Relaxed point defects in Zn2NiO4 (P4122)

Each is one defect in a periodic cell, named by the atoms that it adds and removes. Nearby atoms may have rearranged, and its site needn't be the most stable one. Unless it was free, the lattice is the bulk crystal's, which may come from another functional.

Zn in place of one O atom (Ni16O63Zn33, charge +3, atomic moments summing to 0.9 μB), loosely relaxed in r2SCAN:
112
Lattice="5.8824 5.8824 -8.0957 5.8824 -5.8824 -8.0957 -5.8824 5.8824 -8.0957" pbc="T T T"
O 4.301 3.057 -20.382
Zn 5.853 4.438 -20.224
O 4.166 5.765 -20.203
O 7.461 3.053 -20.079
O 6.071 1.612 -18.345
O 2.812 4.23 -18.348
Ni 1.496 2.879 -18.209
Ni 7.378 2.96 -18.233
O 6.086 4.317 -18.193
Ni 1.502 8.783 -18.219
O 2.81 1.531 -18.063
O 2.833 7.426 -18.11
O 8.683 1.592 -18.05
Zn 4.402 4.397 -17.214
Zn 5.767 1.428 -16.411
O 1.584 8.689 -16.376
O 1.56 2.796 -16.34
O 7.409 2.849 -16.311
O 1.56 0.181 -16.157
O 4.253 0.178 -16.178
O 10.08 0.198 -16.203
Ni 2.9 1.484 -16.199
Ni 8.765 1.524 -16.2
O 1.591 6.074 -16.152
O 4.303 6.076 -16.227
Ni 2.936 7.379 -16.208
O 7.366 0.275 -16.129
O 4.297 2.767 -16.067
Zn 1.424 4.39 -15.187
Zn 1.43 10.259 -15.206
O 3.018 7.471 -14.35
O 3.041 1.546 -14.33
O 8.771 1.638 -14.297
Zn 4.262 -0.094 -14.188
Zn 10.333 -0.068 -14.22
Ni 4.253 2.948 -14.229
O 5.82 4.042 -14.234
O -0.252 4.246 -14.197
Zn 4.374 5.88 -14.199
O -0.204 10.136 -14.163
O -0.279 1.579 -14.144
O -0.224 7.481 -14.129
O 8.914 -1.586 -13.989
Zn 7.099 2.631 -14.028
O 2.982 4.398 -14.024
Zn 1.429 1.482 -13.173
Zn 1.456 7.358 -13.163
O 4.291 3.042 -12.357
Zn 8.447 1.2 -12.339
O -1.641 2.991 -12.301
Ni 2.913 -1.525 -12.155
O 1.575 -0.203 -12.2
O 4.264 -0.183 -12.168
Zn -0.01 4.42 -12.154
Ni 2.92 4.378 -12.179
O 1.584 5.685 -12.189
O 4.254 5.698 -12.17
Ni 8.787 -1.593 -12.116
Zn 5.82 -1.522 -12.138
O 7.42 -0.346 -12.114
Zn 5.794 4.458 -12.088
O -1.645 5.642 -12.135
O 7.464 -2.908 -11.977
O 7.486 2.94 -12.043
O 1.579 3.06 -12.003
Zn 4.435 1.492 -11.156
Zn -1.527 7.335 -11.181
Zn 4.384 7.351 -11.133
Zn -1.3 1.542 -10.959
O 2.819 -1.576 -10.278
O -3.065 4.266 -10.29
O 2.844 4.347 -10.303
O 6.058 -4.333 -10.152
Zn 1.527 0.049 -10.18
O 6.044 -1.684 -10.093
O 0.311 1.641 -10.092
O 6.094 1.559 -10.144
Ni 1.566 2.996 -10.123
O 6.07 4.229 -10.1
O 0.199 4.293 -10.108
Zn 1.458 5.886 -10.15
Zn 7.271 -0.105 -10.031
O 2.892 1.668 -9.974
Zn 4.394 -1.473 -9.104
Zn -1.476 4.396 -9.128
Zn 4.39 4.405 -9.112
O 1.642 2.928 -8.255
O 1.604 0.354 -8.155
Zn 5.837 -4.437 -8.113
O 4.253 0.207 -8.123
Zn 5.87 1.447 -8.087
Zn 0.01 1.551 -8.072
Ni 2.968 1.592 -8.11
O -1.607 2.825 -7.958
O 4.249 -3.06 -7.944
O 4.33 2.854 -7.923
Zn 1.583 -1.257 -7.312
Zn 1.444 4.46 -7.045
O 3.035 1.593 -6.234
Ni 4.324 -2.946 -6.084
Zn 4.409 0.003 -6.079
Ni -1.556 2.924 -6.082
Ni 4.351 2.937 -6.058
O -0.253 4.294 -6.1
O -0.229 1.583 -6.046
O 2.982 -1.61 -5.939
O -2.902 4.235 -5.924
Zn 1.456 1.426 -5.072
O -1.63 3.034 -4.214
Ni 2.915 -1.54 -4.053
O 1.555 -0.267 -4.091
Zn 1.441 -0.038 -2.02

Zn in place of one Ni atom (Ni15O64Zn33, charge -2), loosely relaxed in r2SCAN:
112
Lattice="5.8824 5.8824 -8.0957 5.8824 -5.8824 -8.0957 -5.8824 5.8824 -8.0957" pbc="T T T"
Zn 4.442 5.888 -22.291
Zn 5.872 4.421 -20.242
O 4.279 5.686 -20.231
O 7.462 3.039 -20.095
O 2.827 4.306 -18.394
O 6.075 1.614 -18.264
O 2.769 1.621 -18.213
Ni 7.393 2.947 -18.222
O 6.079 4.286 -18.204
Ni 1.531 8.815 -18.215
O 8.703 1.592 -18.059
O 2.843 7.456 -18.063
Zn 4.4 4.378 -17.188
O 1.461 2.915 -16.426
O 7.461 2.844 -16.348
O 1.586 8.684 -16.346
O 4.44 0.093 -16.241
O 10.172 0.23 -16.237
Zn 0.036 1.492 -16.198
Zn 2.942 1.461 -16.193
Zn 5.848 1.491 -16.187
Ni 8.824 1.535 -16.192
O 1.603 6.081 -16.16
O 4.28 6.08 -16.224
Ni 2.942 7.386 -16.193
O 1.446 0.094 -16.144
O 7.478 0.23 -16.148
O 4.419 2.913 -15.961
Zn 1.484 4.378 -15.198
Zn 7.343 4.408 -15.167
Zn 1.434 10.246 -15.18
O 8.945 1.593 -14.326
O 3.04 7.455 -14.323
Zn 4.385 0.017 -14.218
O 3.113 1.619 -14.173
O -0.196 4.286 -14.18
Zn -1.465 5.879 -14.165
Zn 4.421 5.874 -14.166
O -0.231 10.138 -14.189
O -0.192 1.614 -14.121
O 5.697 1.618 -14.091
Ni 4.394 2.965 -14.118
O 5.717 4.321 -14.132
O -0.213 7.485 -14.139
O 3.056 4.306 -13.993
Zn 1.505 1.477 -13.154
Zn 7.372 1.484 -13.16
Zn 1.463 7.342 -13.158
O -1.578 3.041 -12.291
O -1.602 8.935 -12.316
Ni 2.929 -1.527 -12.152
Ni 8.817 -1.512 -12.166
Zn 5.869 -1.43 -12.177
O 1.589 -0.214 -12.174
O 7.494 -0.189 -12.19
O 4.32 3.085 -12.238
O 1.605 5.684 -12.154
O 7.448 -2.797 -12.051
O 4.261 -0.21 -12.132
Ni -2.928 4.355 -12.137
Zn 0.011 4.421 -12.143
Ni 2.95 4.369 -12.125
Zn 5.897 4.452 -12.113
O -1.589 5.669 -12.116
O 4.272 5.694 -12.099
O 7.489 3.045 -11.983
O 1.603 3.052 -11.973
Zn 4.41 1.465 -11.155
Zn -1.461 1.461 -11.131
Zn -1.505 7.36 -11.135
Zn 4.393 7.367 -11.13
O 2.834 -1.588 -10.278
O -3.027 4.28 -10.268
O 2.842 4.304 -10.252
O 6.069 -4.264 -10.199
Ni 7.369 -2.916 -10.171
O 6.049 -1.561 -10.159
O 6.09 1.597 -10.158
Zn 1.466 -0.004 -10.124
Zn 7.345 -0.008 -10.122
O 0.214 1.602 -10.15
Ni 1.538 2.938 -10.118
O 0.232 4.255 -10.101
O 6.102 4.268 -10.098
Zn -4.385 5.9 -10.073
Zn 1.441 5.888 -10.094
O 2.848 1.577 -9.964
Zn 4.424 -1.474 -9.121
Zn -1.432 4.364 -9.111
Zn 4.44 4.425 -9.1
O 1.587 2.83 -8.243
O 1.606 0.199 -8.069
O 4.277 0.199 -8.124
Zn 0.004 1.446 -8.091
Zn 5.879 1.447 -8.102
Ni 2.942 1.518 -8.096
O 4.297 2.831 -7.95
O 4.305 -3.037 -7.94
O -1.584 2.802 -7.943
Zn 1.443 4.424 -7.095
O 3.035 1.578 -6.229
Ni 4.373 -2.936 -6.068
Ni -1.529 2.931 -6.074
Ni 4.345 2.939 -6.076
O -0.218 4.267 -6.095
O -0.207 1.596 -6.035
O 3.05 -1.589 -5.916
O -2.853 4.279 -5.927
O 3.042 4.305 -5.943
Zn 1.473 1.465 -5.039
O -1.606 3.046 -4.211
O 1.622 -0.211 -4.062

Zn in place of one Ni atom (Ni15O64Zn33, charge -1, atomic moments summing to 0.9 μB), loosely relaxed in r2SCAN:
112
Lattice="5.8824 5.8824 -8.0957 5.8824 -5.8824 -8.0957 -5.8824 5.8824 -8.0957" pbc="T T T"
Zn 4.435 5.89 -22.275
Zn 5.873 4.421 -20.238
O 4.278 5.684 -20.22
O 7.461 3.041 -20.09
O 2.827 4.302 -18.389
O 6.075 1.611 -18.256
O 2.778 1.614 -18.204
Ni 7.394 2.943 -18.221
O 6.081 4.282 -18.196
Ni 1.533 8.819 -18.216
O 8.707 1.592 -18.06
O 2.84 7.461 -18.061
Zn 4.401 4.385 -17.193
O 1.477 2.897 -16.416
O 7.464 2.842 -16.345
O 1.587 8.691 -16.347
O 1.479 0.113 -16.162
O 4.412 0.11 -16.227
O 7.487 0.219 -16.155
O 10.165 0.222 -16.23
Zn 0.011 1.484 -16.205
Zn 2.943 1.478 -16.191
Zn 5.875 1.478 -16.181
Ni 8.824 1.535 -16.192
O 1.603 6.082 -16.161
O 4.279 6.08 -16.225
Ni 2.942 7.39 -16.192
O 4.402 2.893 -15.968
Zn 1.48 4.386 -15.193
Zn 7.35 4.413 -15.166
Zn 1.44 10.252 -15.178
O 8.941 1.592 -14.325
O 3.042 7.46 -14.324
Zn 4.393 0.013 -14.194
O 3.104 1.611 -14.179
O -0.198 4.284 -14.187
Zn -1.464 5.882 -14.167
Zn 4.419 5.877 -14.168
O -0.226 10.148 -14.189
O -0.191 1.611 -14.13
O 5.696 1.615 -14.098
Ni 4.386 2.955 -14.118
O 5.709 4.308 -14.148
O -0.212 7.489 -14.141
O 3.055 4.302 -13.998
Zn 7.372 1.481 -13.154
Zn 1.464 7.347 -13.161
Zn 1.496 1.479 -13.144
O -1.578 3.043 -12.294
O -1.597 8.938 -12.315
Ni 2.929 -1.527 -12.15
Ni 8.818 -1.513 -12.161
Zn 5.872 -1.442 -12.165
O 1.591 -0.214 -12.171
O 7.49 -0.195 -12.185
O 4.317 3.077 -12.246
O 1.607 5.682 -12.165
O 4.266 -0.213 -12.123
Ni -2.929 4.356 -12.139
Zn 0.01 4.422 -12.147
Ni 2.949 4.368 -12.13
Zn 5.893 4.439 -12.127
O -1.591 5.67 -12.118
O 4.275 5.688 -12.104
O 7.451 -2.804 -12.042
O 7.487 3.046 -11.984
O 1.599 3.055 -11.974
Zn -1.463 1.465 -11.128
Zn 4.413 1.462 -11.145
Zn -1.497 7.361 -11.144
Zn 4.393 7.364 -11.136
O 2.83 -1.589 -10.278
O -3.028 4.286 -10.269
O 2.841 4.305 -10.259
O 6.068 -4.267 -10.192
Ni 7.376 -2.926 -10.169
O 6.092 1.602 -10.156
O 6.055 -1.572 -10.144
Zn 1.465 -0.001 -10.122
Zn 7.345 -0.006 -10.12
O 0.213 1.606 -10.149
Ni 1.535 2.941 -10.116
O 0.229 4.264 -10.101
O 6.103 4.278 -10.101
Zn -4.391 5.9 -10.101
Zn 1.449 5.889 -10.11
O 2.844 1.582 -9.964
Zn 4.417 -1.469 -9.123
Zn -1.435 4.369 -9.112
Zn 4.433 4.419 -9.109
O 1.587 2.833 -8.244
O 1.607 0.202 -8.068
O 4.277 0.202 -8.125
Zn 0.003 1.449 -8.092
Ni 2.942 1.522 -8.097
Zn 5.88 1.45 -8.101
O 4.297 2.835 -7.95
O 4.3 -3.039 -7.943
O -1.585 2.808 -7.942
Zn 1.45 4.417 -7.085
O 3.039 1.583 -6.229
Ni 4.372 -2.939 -6.069
Ni -1.53 2.935 -6.074
Ni 4.349 2.942 -6.078
O -0.217 4.273 -6.092
O -0.21 1.599 -6.038
O 3.054 -1.589 -5.916
O -2.852 4.284 -5.924
O 3.044 4.305 -5.936
Zn 1.47 1.466 -5.049
O -1.605 3.047 -4.21
O 1.616 -0.214 -4.074

Ni in place of one O atom (Ni17O63Zn32, charge +2, atomic moments summing to 2 μB), loosely relaxed in r2SCAN:
112
Lattice="5.8824 5.8824 -8.0957 5.8824 -5.8824 -8.0957 -5.8824 5.8824 -8.0957" pbc="T T T"
Zn 4.449 5.818 -22.307
O 4.306 3.052 -20.384
Zn 5.848 4.429 -20.211
O 4.144 5.764 -20.222
O 7.451 3.054 -20.083
O 6.063 1.614 -18.29
O 2.814 4.219 -18.342
Ni 1.496 2.872 -18.205
Ni 7.36 2.961 -18.205
O 6.066 4.322 -18.176
O 2.809 1.526 -18.059
O 2.822 7.424 -18.133
O 8.676 1.604 -18.023
Zn 4.395 4.386 -17.191
O 1.582 8.695 -16.383
Zn 5.787 1.409 -16.336
O 1.566 2.791 -16.336
O 1.564 0.171 -16.167
O 4.253 0.163 -16.177
O 10.091 0.194 -16.197
Ni 2.908 1.477 -16.193
Ni 8.774 1.517 -16.174
O 7.401 2.83 -16.177
O 1.586 6.079 -16.159
O 4.289 6.076 -16.221
Ni 2.925 7.388 -16.221
O 7.397 0.241 -16.137
O 4.302 2.759 -16.059
Zn 1.457 4.39 -15.19
Zn 1.432 10.255 -15.205
O 3.002 7.484 -14.359
O 3.045 1.534 -14.324
O 8.772 1.672 -14.28
Zn 4.278 -0.085 -14.176
Ni 4.295 2.926 -14.208
O 5.831 3.996 -14.204
O -0.202 4.253 -14.194
Zn -1.419 5.909 -14.172
Zn 4.339 5.899 -14.185
O -0.204 10.143 -14.163
O -0.274 1.574 -14.137
Ni 7.128 2.657 -14.135
O -0.21 7.499 -14.146
O 8.91 -1.592 -13.987
O 3 4.391 -14.021
Zn 1.438 1.48 -13.172
Zn 1.454 7.366 -13.154
Zn 8.335 1.198 -12.396
O -1.617 3.02 -12.305
O 4.278 3.043 -12.337
O 1.567 -0.205 -12.192
O 4.258 -0.197 -12.154
O 7.476 2.967 -12.201
Ni 2.922 4.377 -12.174
O 1.59 5.699 -12.173
O 4.26 5.694 -12.161
Ni 8.787 -1.603 -12.112
Ni 2.902 -1.532 -12.146
Zn 5.809 -1.54 -12.126
O 7.413 -0.381 -12.099
Zn -0.002 4.433 -12.148
Zn 5.81 4.444 -12.128
O -1.623 5.663 -12.109
O 7.465 -2.92 -11.974
O 1.577 3.061 -12.002
Zn 4.421 1.486 -11.161
Zn -1.51 7.347 -11.15
Zn 4.365 7.348 -11.115
Zn -1.33 1.534 -11.007
O 2.805 -1.576 -10.264
O -3.082 4.255 -10.332
O 2.838 4.339 -10.298
O 6.054 -4.338 -10.15
Zn 1.502 0.04 -10.169
O 6.089 1.553 -10.175
Ni 7.372 2.902 -10.163
O 6.041 -1.692 -10.083
O 0.281 1.638 -10.107
Ni 1.552 2.99 -10.124
O 6.06 4.233 -10.138
O 0.195 4.294 -10.103
Zn 1.456 5.893 -10.134
Zn 7.27 -0.109 -10.032
O 2.873 1.655 -9.977
Zn -1.501 4.396 -9.154
Zn 4.386 -1.475 -9.1
Zn 4.397 4.411 -9.127
O 1.625 2.914 -8.254
Zn 5.845 -4.443 -8.107
O 4.261 0.218 -8.135
O 1.597 0.347 -8.144
Zn -0.009 1.54 -8.085
Zn 5.87 1.467 -8.114
Ni 2.961 1.589 -8.112
O -1.616 2.834 -7.965
O 4.26 -3.061 -7.94
O 4.322 2.862 -7.932
Zn 1.64 -1.232 -7.239
Zn 1.44 4.445 -7.04
O 3.042 1.597 -6.239
Ni 4.35 -2.928 -6.082
O -0.24 1.582 -6.053
Ni -1.565 2.928 -6.085
Ni 4.354 2.943 -6.063
O -0.254 4.287 -6.092
O 3.097 -1.524 -5.953
O -2.903 4.244 -5.918
Zn 1.454 1.434 -5.09
O -1.641 3.024 -4.211
Ni 2.93 -1.524 -4.091
O 1.564 -0.253 -4.12
Zn 1.44 -0.044 -2.039

Ni in place of one O atom (Ni17O63Zn32, charge +4), loosely relaxed in r2SCAN:
112
Lattice="5.8824 5.8824 -8.0957 5.8824 -5.8824 -8.0957 -5.8824 5.8824 -8.0957" pbc="T T T"
O 4.31 3.055 -20.383
Zn 5.831 4.45 -20.208
O 4.145 5.766 -20.214
O 7.446 3.053 -20.039
O 6.061 1.613 -18.297
O 2.815 4.214 -18.34
Ni 1.498 2.869 -18.205
Ni 7.352 2.965 -18.201
O 6.071 4.316 -18.171
O 2.813 1.522 -18.05
O 2.815 7.418 -18.13
O 8.664 1.608 -18.025
Zn 4.388 4.396 -17.194
Zn 5.777 1.394 -16.353
O 1.576 8.695 -16.412
O 1.566 2.785 -16.336
O 1.569 0.174 -16.167
O 4.247 0.161 -16.168
O 10.085 0.194 -16.203
Ni 2.909 1.477 -16.19
Ni 8.776 1.517 -16.18
O 4.287 6.078 -16.201
Ni 2.925 7.387 -16.219
O 7.392 0.252 -16.141
O 7.401 2.837 -16.126
O 1.589 6.074 -16.149
O 4.309 2.765 -16.038
Zn 1.442 4.382 -15.206
Zn 1.428 10.258 -15.209
O 2.983 7.496 -14.355
O 3.057 1.555 -14.315
O 8.779 1.673 -14.283
Zn 4.268 -0.104 -14.177
Zn 10.33 -0.071 -14.217
Ni 7.181 2.688 -14.152
Ni 4.283 2.939 -14.2
O 5.858 3.95 -14.187
O -0.208 4.255 -14.2
Zn -1.439 5.913 -14.172
Zn 4.327 5.953 -14.173
O -0.2 10.14 -14.16
O -0.276 1.572 -14.146
O -0.215 7.494 -14.141
O 8.912 -1.587 -13.984
O 3.056 4.326 -14.041
Zn 1.425 1.471 -13.164
Zn 1.438 7.375 -13.139
Zn 8.36 1.175 -12.393
O -1.611 3.019 -12.312
O 4.291 3.031 -12.341
O 1.562 -0.21 -12.187
O 4.251 -0.203 -12.157
O 7.484 2.943 -12.248
Ni 2.932 4.361 -12.167
O 1.604 5.678 -12.205
O 4.259 5.69 -12.178
Ni 8.787 -1.606 -12.109
Ni 2.901 -1.529 -12.137
Zn 5.813 -1.548 -12.124
O 7.412 -0.382 -12.091
Zn -0.007 4.425 -12.148
Zn 5.815 4.457 -12.114
O -1.632 5.655 -12.118
O 7.47 -2.922 -11.969
O 1.581 3.057 -12.007
Zn 4.423 1.465 -11.153
Zn -1.522 7.344 -11.161
Zn 4.371 7.351 -11.111
Zn -1.327 1.548 -11.001
O 2.799 -1.573 -10.253
O -3.086 4.241 -10.342
O 2.842 4.345 -10.314
O 6.062 -4.347 -10.156
Zn 1.507 0.054 -10.172
O 6.087 1.548 -10.158
Ni 7.365 2.891 -10.16
O 6.043 -1.697 -10.079
O 0.285 1.65 -10.104
Ni 1.554 2.996 -10.127
O 6.065 4.221 -10.138
O 0.198 4.301 -10.11
Zn 1.456 5.89 -10.145
Zn 7.275 -0.118 -10.032
O 2.878 1.667 -9.979
Zn -1.502 4.395 -9.162
Zn 4.39 -1.475 -9.097
Zn 4.397 4.407 -9.123
O 1.636 2.935 -8.262
O 1.589 0.377 -8.159
Zn 5.843 -4.444 -8.119
O 4.251 0.219 -8.13
Zn 5.861 1.452 -8.106
Zn -0.009 1.575 -8.089
Ni 2.963 1.603 -8.114
O -1.627 2.839 -7.963
O 4.264 -3.066 -7.944
O 4.331 2.861 -7.929
Zn 1.623 -1.176 -7.23
Zn 1.439 4.453 -7.036
O 3.042 1.602 -6.242
Ni 4.356 -2.933 -6.088
O -0.235 1.594 -6.057
Ni -1.57 2.932 -6.081
Ni 4.353 2.945 -6.059
O -0.258 4.288 -6.087
O 3.085 -1.532 -5.962
O -2.915 4.241 -5.909
Zn 1.458 1.442 -5.086
O -1.646 3.025 -4.208
Ni 2.926 -1.535 -4.103
O 1.564 -0.262 -4.133
Zn 1.45 -0.047 -2.045

Ni in place of one O atom (Ni17O63Zn32, charge +6), loosely relaxed in r2SCAN:
112
Lattice="5.8824 5.8824 -8.0957 5.8824 -5.8824 -8.0957 -5.8824 5.8824 -8.0957" pbc="T T T"
O 4.265 3.122 -20.393
Zn 5.842 4.523 -20.255
O 4.169 5.819 -20.246
O 7.433 3.054 -20.107
O 6.077 1.612 -18.373
O 2.817 4.306 -18.384
Ni 7.377 2.957 -18.255
Ni 1.523 2.935 -18.242
O 6.053 4.297 -18.243
Ni 1.494 8.804 -18.22
O 2.831 1.582 -18.092
O 8.672 1.599 -18.113
Zn 1.444 5.798 -18.091
O 2.785 7.431 -18.059
Zn 4.402 4.427 -17.223
Zn 5.847 1.496 -16.374
O 1.607 2.838 -16.371
O 7.426 2.839 -16.387
O 1.538 8.706 -16.36
O 10.151 0.241 -16.327
Ni 8.807 1.547 -16.261
O 1.615 0.212 -16.207
O 4.311 0.226 -16.223
O 7.42 0.273 -16.169
Ni 2.946 1.52 -16.226
O 4.244 6.085 -16.203
Ni 2.907 7.398 -16.18
O 4.325 2.813 -16.064
O 1.554 6.106 -16.105
Zn -0.028 7.379 -16.146
Zn 1.449 4.394 -15.17
Zn 7.349 4.393 -15.182
Zn 1.429 10.304 -15.222
O 8.994 1.61 -14.436
Zn 4.289 -0.09 -14.255
Zn 10.361 -0.018 -14.319
O 3.109 1.56 -14.349
O 3.023 7.461 -14.319
O -0.17 1.617 -14.233
Ni 4.327 2.97 -14.236
O 5.656 4.246 -14.238
O -0.208 4.295 -14.178
Zn 4.369 5.86 -14.173
O -0.208 10.172 -14.175
O -0.256 7.493 -14.106
O 8.916 -1.529 -14.015
O 3.006 4.24 -13.939
Zn 1.475 1.482 -13.2
Zn 1.444 7.343 -13.188
Zn 8.555 1.331 -12.635
O 4.687 2.774 -12.407
O 4.239 -2.811 -12.3
O 4.685 0.174 -12.281
Ni 6.045 1.449 -12.282
O -1.66 2.941 -12.341
Ni 2.856 -1.573 -12.179
O 1.627 -0.173 -12.16
Zn 5.865 4.49 -12.171
O 1.585 5.654 -12.191
Zn 5.845 -1.56 -12.149
Ni 8.795 -1.501 -12.147
O 7.308 -0.051 -12.131
Zn -0.023 4.357 -12.149
Ni 2.89 4.371 -12.097
O -1.634 5.616 -12.124
O 4.235 5.643 -12.119
O 7.469 -2.813 -12.014
O 7.384 2.868 -12.017
O 1.597 3.009 -11.944
Zn -1.517 7.355 -11.203
Zn 4.402 7.347 -11.132
Zn -1.379 1.515 -10.912
Zn 4.136 1.505 -10.922
O 2.822 -1.562 -10.311
O -3.071 4.24 -10.315
O 2.812 4.287 -10.256
O 6.109 -4.297 -10.198
O 6.037 1.579 -10.194
O 6.058 -1.63 -10.122
Zn 1.433 -0.033 -10.061
Ni 1.477 2.966 -10.055
O 0.176 4.294 -10.12
O 6.078 4.267 -10.135
Zn 1.458 5.877 -10.12
O 0.227 1.605 -10.009
O 2.692 1.581 -9.852
Zn 4.393 -1.437 -9.12
Zn -1.497 4.4 -9.124
Zn 4.418 4.414 -9.125
Zn 5.887 -4.391 -8.174
O 1.551 2.88 -8.18
O 4.26 0.248 -8.132
O 4.307 -3.029 -8.011
O 1.579 0.222 -7.993
Zn -0.01 1.478 -8
Ni 2.897 1.552 -8.023
O -1.623 2.825 -7.945
O 4.275 2.849 -7.93
Zn 1.438 4.483 -7.061
O 3.047 1.608 -6.179
Ni 4.39 -2.939 -6.149
Zn 4.382 -0.007 -6.085
Ni -1.561 2.935 -6.075
Ni 4.333 2.975 -6.061
O -0.256 4.289 -6.094
O 3.058 -1.597 -5.957
O -0.254 1.596 -6.008
O -2.895 4.275 -5.927
Zn 1.446 1.466 -5.066
Ni 2.924 -1.558 -4.098
O 1.601 -0.247 -4.111
Zn 1.488 -0.022 -2.054

Ni in place of one O atom (Ni17O63Zn32, charge +3, atomic moments summing to 2.9 μB), loosely relaxed in r2SCAN:
112
Lattice="5.8824 5.8824 -8.0957 5.8824 -5.8824 -8.0957 -5.8824 5.8824 -8.0957" pbc="T T T"
Zn 4.463 5.813 -22.311
O 4.305 3.048 -20.382
Zn 5.842 4.431 -20.208
O 4.156 5.761 -20.209
O 7.455 3.05 -20.054
O 6.066 1.615 -18.325
O 2.815 4.223 -18.343
Ni 1.502 2.873 -18.204
Ni 7.371 2.961 -18.208
O 6.087 4.322 -18.172
Ni 1.497 8.779 -18.234
O 2.815 1.523 -18.058
O 2.826 7.422 -18.116
O 8.679 1.599 -18.034
Zn 4.394 4.396 -17.203
Zn 5.781 1.423 -16.387
O 1.577 8.691 -16.39
O 1.574 2.792 -16.333
O 1.573 0.175 -16.158
O 4.263 0.172 -16.173
O 10.098 0.187 -16.206
Ni 2.916 1.479 -16.194
Ni 8.782 1.504 -16.186
O 7.41 2.834 -16.224
O 1.588 6.074 -16.155
O 4.296 6.08 -16.223
Ni 2.929 7.382 -16.212
O 7.379 0.262 -16.123
O 4.311 2.766 -16.062
Zn 1.431 4.389 -15.183
Zn 1.428 10.255 -15.206
O 3.004 7.478 -14.352
O 3.058 1.546 -14.324
O 8.84 1.603 -14.285
Zn 4.264 -0.1 -14.179
Ni 4.284 2.943 -14.224
O 5.833 4.055 -14.215
O -0.263 4.261 -14.211
Zn 4.359 5.898 -14.186
O -0.202 10.132 -14.157
O -0.247 1.582 -14.142
Ni 7.276 2.763 -14.093
O -0.224 7.479 -14.132
O 8.914 -1.593 -13.985
O 2.996 4.4 -14.023
Zn 1.455 1.482 -13.164
Zn 1.448 7.362 -13.157
Zn 8.384 1.182 -12.372
O 4.28 3.054 -12.354
O -1.626 3.004 -12.309
O 1.568 -0.21 -12.197
O 4.258 -0.19 -12.157
Zn -0.014 4.429 -12.158
Ni 2.916 4.39 -12.173
O -1.659 5.647 -12.162
O 1.578 5.694 -12.183
O 4.256 5.702 -12.161
Ni 8.789 -1.606 -12.111
Ni 2.909 -1.528 -12.145
Zn 5.812 -1.539 -12.123
O 7.411 -0.375 -12.104
O 7.489 2.935 -12.082
Zn 5.798 4.448 -12.107
O 7.467 -2.921 -11.973
O 1.577 3.071 -12.012
Zn 4.435 1.497 -11.164
Zn -1.521 7.327 -11.175
Zn 4.379 7.349 -11.118
Zn -1.32 1.534 -10.993
O 2.811 -1.574 -10.264
O -3.065 4.262 -10.301
O 2.841 4.351 -10.3
Zn 1.52 0.064 -10.191
O 6.062 -4.338 -10.149
O 6.043 -1.694 -10.08
O 6.092 1.554 -10.148
O 0.292 1.653 -10.113
Ni 1.559 3.004 -10.132
O 6.071 4.225 -10.115
O 0.195 4.305 -10.113
Zn 1.459 5.891 -10.141
Zn 7.272 -0.115 -10.028
O 2.889 1.678 -9.984
Zn 4.39 -1.482 -9.092
Zn -1.478 4.402 -9.134
Zn 4.396 4.401 -9.122
O 1.639 2.94 -8.263
O 1.588 0.396 -8.181
Zn 5.853 -4.445 -8.112
O 4.238 0.205 -8.121
Zn 5.863 1.441 -8.091
Zn -0.01 1.579 -8.092
Ni 2.964 1.606 -8.119
O -1.621 2.837 -7.957
O 4.265 -3.077 -7.945
O 4.333 2.855 -7.925
Zn 1.488 -1.197 -7.353
Zn 1.441 4.454 -7.032
O 3.03 1.591 -6.242
Ni 4.35 -2.963 -6.09
Zn 4.4 0.007 -6.086
O -0.235 1.59 -6.054
Ni -1.566 2.927 -6.079
Ni 4.35 2.934 -6.059
O -0.257 4.289 -6.091
O 2.92 -1.678 -5.956
O -2.911 4.237 -5.914
Zn 1.449 1.423 -5.078
O -1.637 3.028 -4.206
Ni 2.911 -1.546 -4.057
O 1.555 -0.27 -4.099
Zn 1.442 -0.041 -2.027
